BaSrMn2Sn2Sb2 (Amm2)

This crystal was built from BaCuSnSb (Cmcm; itself a constructed crystal) by replacing Cu by Mn, then replacing 50% of the Ba by Sr in an ordered pattern.

How was it computed?
r2SCAN: meta-GGA DFT, gave the structure
HSE06: hybrid DFT, relaxed for itself
PBEsol: plane-wave DFT, relaxed for itself

Computing times, on virtual CPUs of a shared AMD EPYC server
Method | k-points | One run
r2SCAN | 7×7×7 | 4.2 min on 2 CPUs
PBEsol | 7×7×7 | 3.3 min on 1 CPU
r2SCAN (second run) | 7×7×7 | 2 min on 2 CPUs
HSE06 | 6×6×6 | 2 min on 16 CPUs
HISS | 6×6×6 | 2.1 min on 16 CPUs
PBEsol+DMFT (w2dynamics) | 8×6×8 | not given
One run is the wall time to compute the 8-atom cell from scratch, at fixed geometry with those k-points, plus any analysis of its bands, orbitals and charges, which differs between methods. DMFT's k-points and times are for primitive cells, which can have fewer atoms, and one run covers its bands and all the iterations of its loop.

r2SCAN tends to overstate a metal's moments. The formation energy's elemental references include antiferromagnetic fcc Mn. HSE06 tends to make a metal's bands too wide and its moments too large, so a GGA is often nearer to measurement. Bulk BaSrMn2Sn2Sb2 was computed with parallel spins. At its relaxed geometry under PBEsol, the lower of two antiparallel starts ends about 25 meV per magnetic atom higher, and no other order was tried. That test may not hold for r2SCAN, which finds much larger moments.

Where are the atoms?
The crystal is orthorhombic (Amm2). Its primitive cell in fractional coordinates:
a, b, c = 5.234, 4.901, 9.51 Å; α, β, γ = 75.07°, 90°, 90°
Mn 0.75 0.6851 0.6299
Mn 0.25 0.3146 0.3707
Sn 0.75 0.2569 0.4862
Sn 0.25 0.7482 0.5036
Sb 0.75 0.5337 0.9326
Sb 0.25 0.462 0.0759
Sr 0.75 0.8975 0.205
Ba 0.25 0.1019 0.7962

What does the calculation predict?
Property | r2SCAN | HSE06 | PBEsol
Formation energy (eV/atom) | −0.531 | −0.506 | −0.351
Spin moment per atom (μB) | 1.05 | 1.12 | 0.70
Volume per atom (Å³) | 29.46 | 30.06 | 26.66
Bulk modulus (GPa) | n/a | n/a | 51

It has no band gap in r2SCAN. It has none in HSE06 or HISS either. Dynamical mean-field theory (PBEsol+DMFT in w2dynamics; U = 6 eV and J = 0.76 eV on Mn d; a static U of 2 eV on Sb p) describes the paramagnet at 600 K. Such results depend on U and J, and some true Mott insulators stay metals. The paramagnet is a bad metal, in which d electrons of Mn scatter too strongly to form quasiparticles, so it has no mass enhancement. It has unscreened d moments of up to 3.7 μB.

What is known of its stability?
At 0 K, r2SCAN finds no imaginary vibration at the zone centre.